Relaxed surfaces of Ba6Zn6ZrS14 (I4/mcm)

Miller indices refer to the conventional cell with roughly a = 16.6 Å, c = 9.9 Å. A slab's termination, or an adsorbate's site, needn't be the most stable one. Unless it was free, the lattice is the bulk crystal's, which may come from another functional.

A (110) slab (12 Ba, 28 S, 12 Zn and 2 Zr atoms), relaxed in r2SCAN with the first 24 atoms held:
54
Lattice="9.8745 0 0 4.9372 11.6032 0 0 0 27.4032" pbc="T T F"
Zr 0 0 11.887
S 2.469 0 11.887
Zr 4.937 0 11.887
S 7.406 0 11.887
S 4.937 2.607 11.894
S 9.874 2.607 11.881
S 4.937 8.996 11.894
S 9.874 8.996 11.881
Ba 9.874 5.802 12.363
S 2.88 5.802 13.797
S 6.994 5.802 13.797
Ba 2.469 2.297 14.184
Ba 7.406 2.297 14.184
Ba 7.406 9.306 14.184
Ba 12.343 9.306 14.184
S 9.874 0.006 14.494
S 9.874 11.597 14.494
Zn 4.937 5.802 14.969
S 9.874 3.987 15.513
S 9.874 7.616 15.513
Zn 8.394 5.802 15.627
Zn 11.355 5.802 15.627
S 4.937 3.626 15.874
S 4.937 7.977 15.874
S 9.874 8.338 7.708
S 4.937 3.951 8.038
S 4.937 7.58 8.203
Zn 3.578 5.767 8.292
Zn 6.297 5.767 8.292
Zn 9.874 6.507 8.821
S 9.874 0.101 9.325
S 4.937 0.096 9.356
Ba 7.51 9.376 9.458
Ba 12.239 9.376 9.458
Ba 2.549 2.267 9.679
Ba 7.326 2.267 9.679
S 7.982 5.531 9.758
S 11.767 5.531 9.758
Ba 4.937 5.861 11.45
Zn 9.874 2.776 17.374
Zn 6.709 7.66 17.388
Zn 13.04 7.66 17.388
Zn 9.874 8.814 17.409
Ba 4.937 11.083 17.503
S 2.004 1.854 17.597
S 7.871 1.854 17.597
Ba 4.937 0.717 17.705
S 7.668 5.738 17.827
S 12.081 5.738 17.827
S 7.795 9.626 17.753
S 11.954 9.626 17.753
Zn 3.453 3.806 17.885
Zn 6.421 3.806 17.885
S 4.937 3.224 19.473

A (100) slab (24 Ba, 56 S, 24 Zn and 4 Zr atoms), relaxed in r2SCAN:
108
Lattice="9.8745 0 0 0 16.4094 0 0 0 31.5364" pbc="T T F"
Ba 0 4.654 8.229
Ba 4.937 11.755 8.229
S 0 7.977 8.731
S 4.937 8.432 8.731
Ba 2.469 0 8.848
Ba 7.406 0 8.848
S 2.846 5.253 9.003
S 7.029 5.253 9.003
S 2.091 11.156 9.003
S 7.783 11.156 9.003
Zn 4.937 6.152 9.479
Zn 0 10.257 9.479
S 0 1.883 9.602
S 4.937 14.527 9.602
S 4.937 1.685 9.879
S 0 14.725 9.879
Zn 1.538 6.858 10.05
Zn 8.336 6.858 10.05
Zn 3.399 9.551 10.05
Zn 6.475 9.551 10.05
S 0 5.448 11.357
S 4.937 10.961 11.357
S 2.469 8.205 11.647
S 7.406 8.205 11.647
Ba 2.44 3.374 11.662
Ba 7.435 3.374 11.662
Ba 2.498 13.036 11.662
Ba 7.377 13.036 11.662
S 2.469 0 11.813
S 7.406 0 11.813
Zr 4.937 0.112 11.876
S 4.937 5.355 11.9
S 0 11.054 11.9
Zr 0 16.297 11.876
Zn 3.465 6.721 13.056
Zn 6.41 6.721 13.056
Zn 1.473 9.688 13.056
Zn 8.402 9.688 13.056
S 0 1.88 13.48
Zn 0 6.294 13.534
Zn 4.937 10.115 13.534
S 4.937 14.53 13.48
S 4.937 1.851 13.61
S 0 14.558 13.61
S 2.051 5.468 14.413
S 7.824 5.468 14.413
S 2.887 10.941 14.413
S 6.988 10.941 14.413
S 4.937 7.93 14.456
S 0 8.48 14.456
Ba 2.469 0 15.062
Ba 7.406 0 15.062
Ba 4.937 4.479 15.444
Ba 0 11.93 15.444
Ba 0 3.726 16.092
Ba 4.937 12.684 16.092
Ba 2.469 8.205 16.474
Ba 7.406 8.205 16.474
S 0 0.275 17.081
S 2.887 2.737 17.124
S 6.988 2.737 17.124
S 2.051 13.673 17.124
S 7.824 13.673 17.124
S 4.937 16.135 17.081
S 0 6.353 17.926
S 4.937 10.056 17.926
Zn 4.937 1.91 18.002
Zn 0 14.499 18.002
S 4.937 6.325 18.056
S 0 10.084 18.056
Zn 1.473 1.483 18.481
Zn 8.402 1.483 18.481
Zn 3.465 14.926 18.481
Zn 6.41 14.926 18.481
S 0 2.849 19.637
S 4.937 13.56 19.637
Zr 0 8.093 19.66
S 2.469 8.205 19.724
S 7.406 8.205 19.724
Zr 4.937 8.317 19.66
S 2.469 0 19.889
S 7.406 0 19.889
Ba 2.498 4.831 19.875
Ba 7.377 4.831 19.875
Ba 2.44 11.578 19.875
Ba 7.435 11.578 19.875
S 4.937 2.756 20.18
S 0 13.653 20.18
Zn 3.399 1.347 21.486
Zn 6.475 1.347 21.486
Zn 1.538 15.063 21.486
Zn 8.336 15.063 21.486
S 0 6.52 21.658
S 4.937 9.889 21.658
S 4.937 6.322 21.934
S 0 10.087 21.934
Zn 0 2.052 22.057
Zn 4.937 14.357 22.057
S 2.091 2.952 22.534
S 7.783 2.952 22.534
S 2.846 13.458 22.534
S 7.029 13.458 22.534
Ba 2.469 8.205 22.688
Ba 7.406 8.205 22.688
S 4.937 0.227 22.805
S 0 16.182 22.805
Ba 4.937 3.55 23.308
Ba 0 12.859 23.308

A (110) slab (12 Ba, 28 S, 12 Zn and 2 Zr atoms), relaxed in r2SCAN with the first 15 atoms held:
54
Lattice="9.8745 0 0 4.9372 11.6032 0 0 0 26.9287" pbc="T T F"
S 2.88 5.802 12.418
S 6.994 5.802 12.418
Ba 2.469 2.297 12.805
Ba 7.406 2.297 12.805
Ba 7.406 9.306 12.805
Ba 12.343 9.306 12.805
S 9.874 0.006 13.115
S 9.874 11.597 13.115
Zn 4.937 5.802 13.589
S 9.874 3.987 14.134
S 9.874 7.616 14.134
Zn 8.394 5.802 14.247
Zn 11.355 5.802 14.247
S 4.937 3.626 14.494
S 4.937 7.977 14.494
S 9.874 0.168 7.901
S 9.874 11.435 7.901
Ba 2.36 2.516 8.422
Ba 7.515 2.516 8.422
S 7.563 5.802 8.435
S 12.186 5.802 8.435
Ba 7.515 9.087 8.422
Ba 12.234 9.087 8.422
Ba 4.937 5.802 10.026
S 4.937 2.602 10.329
S 4.937 9.001 10.329
Zr 4.937 0.017 10.418
Zr 4.937 11.586 10.418
S 2.469 0 10.514
S 7.406 0 10.514
S 9.874 2.635 10.492
S 9.874 8.968 10.492
Ba 9.874 5.802 10.552
Ba 4.937 0.469 16.145
S 2.044 1.857 16.104
S 7.831 1.857 16.104
S 7.831 9.747 16.104
S 11.918 9.747 16.104
Ba 4.937 11.134 16.145
Zn 9.874 3.06 16.3
S 2.64 5.802 16.286
S 7.234 5.802 16.286
Zn 9.874 8.543 16.3
Zn 3.447 3.612 16.356
Zn 6.427 3.612 16.356
Zn 3.447 7.991 16.356
Zn 6.427 7.991 16.356
Zn 4.937 5.802 18.028
Zn 8.617 5.802 18.027
Zn 11.132 5.802 18.027
S 4.937 3.616 18.206
S 4.937 7.987 18.206
S 9.874 3.971 18.451
S 9.874 7.632 18.451

A (211) slab (24 Ba, 56 S, 24 Zn and 4 Zr atoms), relaxed in r2SCAN with the first 49 atoms held:
108
Lattice="12.6099 0 0 -5.7993 17.8994 0 0 0 29.8063" pbc="T T F"
Ba 3.405 13.019 12.194
Ba -0.438 3.619 12.436
Zn 8.589 3.683 12.491
S 6.305 3.761 12.557
S -2.9 12.711 12.557
S 7.008 7.442 12.834
S 4.211 10.031 12.784
S 2.278 15.967 12.82
S 9.273 1.503 13.018
S -1.939 9.289 13.068
Zn 7.272 0.268 13.155
Ba 5.663 16.974 13.17
Zn 2.836 4.68 13.339
Zn 4.759 7.864 13.343
S 6.345 13.659 13.372
Ba 7.596 10.537 13.723
S 9.725 5.209 13.79
Zr -3.866 14.44 14.029
Ba 3.08 0.444 14.336
S 0.952 5.772 14.269
Zn 5.918 3.117 14.716
Zn 7.841 6.301 14.72
S -1.467 15.222 14.686
Zn 3.405 10.713 14.903
Ba -0.786 11.906 14.889
S 0.006 1.692 14.991
S 1.404 9.477 15.041
S 3.669 3.539 15.225
S 2.6 12.913 15.238
S 6.466 0.95 15.274
S 4.372 7.22 15.502
S -4.833 16.17 15.502
Zn 2.088 7.298 15.568
Ba -1.495 7.362 15.623
Ba 1.472 15.861 15.864
S -3.86 12.752 16.016
Ba 9.53 2.534 16.115
S 7.008 4.621 16.146
S 5.407 10.774 16.145
S 8.114 8.092 16.244
S 4.411 17.126 16.308
Zn 4.759 5.191 16.482
Zn 5.882 8.527 16.615
Ba 5.663 13.996 16.668
Zr 0 0 16.974
Ba 1.147 3.904 17.281
Zn 0.929 9.372 17.334
Zn 2.052 12.708 17.466
S 2.399 0.773 17.641
S -4.625 16.177 8.23
Ba 0.847 11.698 8.665
S 5.51 2.731 9.04
Zn 3.655 13.821 8.995
S 4.016 11.641 9.076
S 8.607 0.196 9.247
S 1.564 14.626 9.223
S -1.915 12.763 9.292
Zn 7.257 4.149 9.447
S 6.693 6.329 9.415
Zn 6.279 16.895 9.382
S -0.779 9.107 9.653
Zn 6.63 0.94 9.814
Ba 2.45 0.404 9.875
Ba 5.488 9.134 10.042
S 9.405 3.89 10.247
Ba 7.805 13.693 10.159
S 4.939 15.249 10.279
S 8.21 10.266 10.518
Zn 2.724 16.204 10.524
S 12.043 0.972 10.556
Zn 9.802 1.557 10.616
Ba 9.424 7.272 10.888
Zr -1.954 10.908 10.931
Zn 4.766 2.593 11.288
Zn 5.834 5.84 11.514
S 5.388 0.25 11.638
Ba -0.697 14.799 11.563
S 0.489 11.768 11.821
S 2.569 2.838 11.9
S 3.611 6.428 11.888
Ba 1.116 8.713 12.108
S -3.835 16.181 12.088
S -1.328 9.958 17.538
S -0.134 13.525 17.674
S 1.471 7.142 17.846
Ba -2.791 15.297 17.932
S 10.569 5.151 17.986
Ba 5.405 1.889 18.113
Zn 4.174 10.18 18.066
Ba 8.283 10.622 18.161
S 11.555 1.766 18.283
Zn 3.588 6.972 18.641
S 4.368 4.861 18.729
S 2.172 10.774 18.678
Zn -1.405 11.938 18.69
Ba 7.681 5.744 18.792
S 3.202 14.356 18.756
S 6.805 16.288 18.938
S 5.365 8.453 18.963
S 0.29 16.986 18.978
Zn 1.078 14.952 19.053
S 8.226 2.757 19.221
Ba 3.605 17.529 19.449
S -3.086 12.725 19.841
Zr 10.794 3.342 19.922
S 0.48 3.929 20.391
Ba 0.868 0.907 20.644
S 10.667 1.532 21.578

A (321) slab (36 Ba, 84 S, 36 Zn and 6 Zr atoms), relaxed in r2SCAN with the first 93 atoms held:
162
Lattice="12.6099 0 0 2.9444 25.5073 0 0 0 31.3732" pbc="T T F"
Ba 7.958 24.473 12.239
Ba 1.147 9.147 12.28
S 10.211 4.366 12.425
S 1.736 12.364 12.431
S 6.181 17.029 12.371
Zn 12.729 21.802 12.495
S 10.683 10.512 12.629
Zn 3.949 17.538 12.631
S 8.077 0.701 12.69
S 10.479 22.435 12.69
Zr 12.61 5.278 12.884
S 1.927 0.044 13.138
S 4.533 9.856 13.077
S 5.075 13.629 13.077
Zn 11.605 18.526 13.136
S 2.399 6.19 13.342
Zn 2.826 14.261 13.273
S 13.819 23.7 13.336
S 9.374 19.035 13.396
Ba 11.463 1.409 13.487
Ba 7.596 11.591 13.529
Zn 11.569 24.229 13.734
Ba 6.373 19.889 13.832
S 11.643 7.301 13.917
Zn 2.79 19.964 13.87
S 13.116 20.055 13.917
S 12.081 16.448 14.112
Ba 3.08 3.011 14.305
Ba 5.338 7.085 14.341
Ba 11.824 13.193 14.347
S 6.466 4.072 14.412
S 8.278 8.418 14.48
Zn 9.646 21.129 14.466
Zn 7.272 1.853 14.595
S 8.738 14.554 14.694
S 3.925 21.749 14.782
S 3.474 17.965 14.887
S 5.27 0.683 15.013
Zr 10.677 9.324 14.95
S 7.763 22.406 15.118
S 12.616 4.094 15.207
Zn 14.082 16.795 15.306
S 13.076 10.23 15.42
Zn 14.652 23.026 15.435
S 2.278 14.576 15.488
Ba 9.53 5.455 15.554
Ba 3.405 11.563 15.56
Ba 5.663 15.637 15.595
S 9.273 2.2 15.788
S 9.71 11.347 15.984
S 11.183 24.101 15.984
Zn 8.899 24.191 16.03
Ba 5.315 24.267 16.068
Zn 12.729 19.927 16.167
Ba 1.147 7.057 16.372
Ba 9.891 17.239 16.414
S 14.924 25.12 16.504
Zn 5.918 4.387 16.628
S 6.345 12.458 16.558
S 10.479 20.455 16.564
Zn 9.748 0.122 16.764
S 3.669 5.019 16.823
S 4.211 8.792 16.824
S 6.817 18.604 16.763
Zr 8.744 13.37 17.017
S 13.277 17.947 17.21
S 13.819 21.721 17.211
Zn 4.795 1.111 17.269
S 10.671 8.136 17.271
Zn 11.569 22.353 17.406
S 2.563 1.62 17.529
S 7.008 6.284 17.469
S 11.143 14.282 17.475
Ba 7.596 9.501 17.62
Ba 3.73 19.683 17.662
Zn 4.759 6.813 17.867
Zn 8.589 2.548 18.004
Ba 12.172 2.473 17.965
S 6.305 2.639 18.05
S 7.777 15.393 18.05
S 8.214 24.54 18.245
Ba 11.824 11.103 18.438
S 2.6 12.164 18.546
Ba 14.082 15.176 18.474
Ba 7.958 21.285 18.48
Zn 2.836 3.714 18.599
S 4.411 16.509 18.613
Zn 3.405 9.945 18.728
S 4.872 22.645 18.827
S 9.725 4.333 18.916
S 9.273 0.549 19.02
S 1.404 8.775 19.147
Zr 6.811 17.416 19.083
S 5.499 4.564 8.012
Zn 7.622 3.662 8.151
Ba 4.706 1.561 8.324
S 1.871 2.65 8.704
S 7.914 1.558 8.787
S 8.902 5.423 8.841
Zn 6.722 6.016 9.235
S 13.122 11.086 9.202
Zn 2.738 10.546 9.315
Ba 11.533 3.587 9.568
S 4.168 12.313 9.643
S 3.44 8.492 9.782
S 6.032 24.615 9.805
Ba 10.089 11.817 9.956
Zn 6.346 11.953 9.975
Ba 3.038 5.298 10.291
S 13.476 21.781 10.297
Ba 12.31 24.687 10.251
S 12.065 0.439 10.431
S 7.385 10.021 10.434
S 7.674 13.795 10.451
S 12.543 6.445 10.633
Zn 13.232 12.855 10.55
Zr 1.954 1.145 10.72
S 12.215 18.163 10.867
Zn 13.958 19.615 10.87
Zn 5.353 8.861 11.001
S 11.621 14.345 11.048
S 4.359 2.165 11.321
S 6.208 6.602 11.336
Ba 7.268 3.452 11.491
Ba 9.444 7.439 11.508
Ba 3.591 23.072 11.459
Zn 6.089 14.942 11.587
S 3.546 19.68 11.64
S 2.638 15.886 11.686
Zn 13.011 16.191 11.783
S 0.999 3.222 11.947
Zn 3.992 11.828 11.906
Ba 9.302 16.217 12.066
Zn 10.376 24.634 19.002
S 8.799 12.214 19.27
Zn 8.096 5.833 19.368
Ba 14.495 23.448 19.483
S 1.152 4.917 19.557
S 9.237 18.34 19.63
S 11.152 22.572 19.648
Ba 5.669 13.422 19.671
Ba 12.22 19.521 19.745
Zn 2.409 6.882 19.829
Ba 11.265 6.865 19.932
S 5.756 19.412 19.96
S 5.28 10.217 20.073
S 4.557 6.406 20.184
Ba 9.974 15.09 20.358
Zn 5.983 8.166 20.533
S 2.432 20.611 20.615
S 8.222 7.621 20.681
Zn 2.015 12.591 20.678
S 12.847 16.777 21.106
S 12.413 12.888 21.155
Zr 4.989 21.335 21.168
S 6.854 16.25 21.355
S 7.272 22.009 21.54
Ba 3.617 17.554 21.557
S 3.142 14.232 21.776
Zn 13.537 14.79 21.782
Ba 7.676 19.123 22.44
S 4.842 19.91 23.181

A (301) slab (36 Ba, 84 S, 36 Zn and 6 Zr atoms), relaxed in r2SCAN with the first 84 atoms held:
162
Lattice="16.4094 0 0 8.2047 16.9323 0 0 0 31.8755" pbc="T T F"
S 19.231 12.49 12.161
Zn 17.867 16.344 12.338
Zn 17.867 10.612 12.496
Zn 6.282 0.932 12.648
S 1.848 0.891 12.722
S 14.57 0.896 12.714
Ba 16.409 3.734 12.685
Ba 12.644 6.47 12.84
S 5.453 3.133 12.92
S 19.161 8.761 12.949
S 8.205 14.773 13.134
Ba 11.453 14.773 13.134
S 16.409 14.773 13.134
Ba 21.365 14.773 13.134
S 10.956 3.853 13.319
S 13.658 9.481 13.348
Ba 4.439 6.144 13.429
S 10.053 11.722 13.547
Ba 8.205 8.88 13.584
S 6.366 11.718 13.555
Zn 14.486 11.682 13.62
Zn 9.663 2.001 13.773
Zn 17.867 13.202 13.931
S 11.026 0.124 14.107
Zr 0 0 14.33
S 7.95 5.686 14.255
S 16.665 11.246 14.406
S 13.588 16.809 14.554
Zn 6.747 3.73 14.73
Zn 14.952 14.931 14.888
Zn 10.128 5.251 15.041
S 14.561 5.21 15.114
S 18.249 5.214 15.106
Ba 16.409 8.053 15.077
Ba 20.175 10.789 15.232
S 10.956 7.452 15.313
S 13.658 13.079 15.342
Ba 3.249 2.159 15.527
S 8.205 2.159 15.527
Ba 13.161 2.159 15.527
S 16.409 2.159 15.527
S 5.453 8.172 15.712
S 19.161 13.8 15.741
Ba 11.971 10.463 15.821
S 10.044 16.037 15.947
S 22.766 16.041 15.939
Ba 8.205 13.199 15.976
Zn 18.333 16 16.013
Zn 6.747 6.32 16.165
Zn 6.747 0.589 16.323
S 5.383 4.443 16.5
S 8.46 10.005 16.647
Zr 16.409 4.319 16.723
S 16.154 15.565 16.798
S 11.026 4.195 16.946
Zn 9.663 8.049 17.123
Zn 9.663 2.317 17.281
Zn 6.282 9.57 17.433
S 14.57 9.533 17.498
S 18.258 9.529 17.506
Ba 16.409 12.371 17.47
Ba 12.644 15.108 17.625
S 10.956 0.466 17.734
S 21.863 11.77 17.705
Ba 3.249 6.478 17.919
S 8.205 6.478 17.919
Ba 13.161 6.478 17.919
S 16.409 6.478 17.919
S 5.453 1.186 18.133
S 10.956 12.491 18.104
Ba 20.848 14.781 18.213
S 1.848 3.428 18.332
S 14.57 3.423 18.34
Ba 16.409 0.585 18.369
Zn 6.282 3.387 18.405
Zn 9.663 10.639 18.557
Zn 9.663 4.908 18.715
S 11.026 8.761 18.892
S 7.95 14.324 19.04
Zr 16.409 8.638 19.115
S 8.46 2.952 19.191
S 5.383 8.514 19.338
Zn 6.747 12.368 19.515
Zn 6.747 6.636 19.673
S 6.357 9.418 8.248
S 9.962 9.415 8.177
Ba 8.174 11.849 8.157
Zr 8.213 8.412 9.524
S 16.382 13.981 9.464
S 13.499 8.022 9.834
Zn 14.498 6.095 10.158
S 22.794 13.447 10.328
S 9.922 13.577 10.305
Zn 15.643 12.08 10.415
S 14.146 3.965 10.454
Ba 8.043 16.025 10.469
S 16.679 10.141 10.582
Zn 18.292 13.978 10.633
S 19.496 15.873 10.726
Ba 3.686 2.26 10.761
Ba 11.52 10.291 10.829
Ba 5.017 10.279 10.887
S 8.238 10.378 10.917
S 13.472 16.54 11.017
Zn 14.905 14.757 11.146
Ba 12.086 1.872 11.227
S 2.575 5.043 11.156
S 6.406 7.308 11.177
S 9.933 7.298 11.178
Zn 14.936 8.904 11.408
Ba 8.256 4.789 11.468
S 13.765 12.667 11.604
S 8.491 1.431 11.831
Zn 18.099 6.994 11.799
Zr 8.223 12.563 11.955
S 15.893 6.834 12.111
Ba 16.48 16.561 19.623
Zn 10.126 13.847 19.844
S 14.556 13.919 19.794
S 18.309 13.932 19.799
Ba 12.052 2.678 19.905
S 5.285 4.816 19.978
S 10.978 16.036 20.071
Ba 19.685 10.803 20.239
S 16.394 10.896 20.199
S 11.085 5.594 20.364
S 8.21 10.781 20.39
Ba 13.082 10.797 20.365
Ba 3.653 2.223 20.451
Ba 16.456 4.865 20.804
Zn 10.038 7.738 20.836
S 18.239 7.809 20.792
S 21.816 16.861 20.753
S 14.677 7.742 20.899
Zn 23.305 15.043 21.12
Zn 6.764 9.123 21.187
S 16.969 1.749 21.449
S 21.903 13.131 21.412
S 7.908 7.167 21.608
Zr 16.356 13.14 21.599
Zn 14.741 1.662 21.764
S 10.825 12.851 21.848
Zn 9.858 16.643 22.049
Ba 4.415 6.715 22.215
S 13.795 3.588 22.329
Zn 9.659 10.758 22.349
Ba 13.132 14.895 22.414
S 11.12 9.028 22.458
Ba 19.523 14.796 22.498
S 16.42 15.451 22.536
Ba 12.647 6.394 22.684
S 5.101 9.69 22.731
Ba 16.524 9.606 22.904
Zn 6.362 11.521 22.866
S 14.577 12.068 22.944
S 18.255 12.105 22.916
S 2.338 4.609 22.99
S 8.139 15.473 22.998
Zn 9.002 13.448 23.123
Zn 2.119 2.477 23.29
S 3.339 0.624 23.396
S 8.255 11.566 24.071
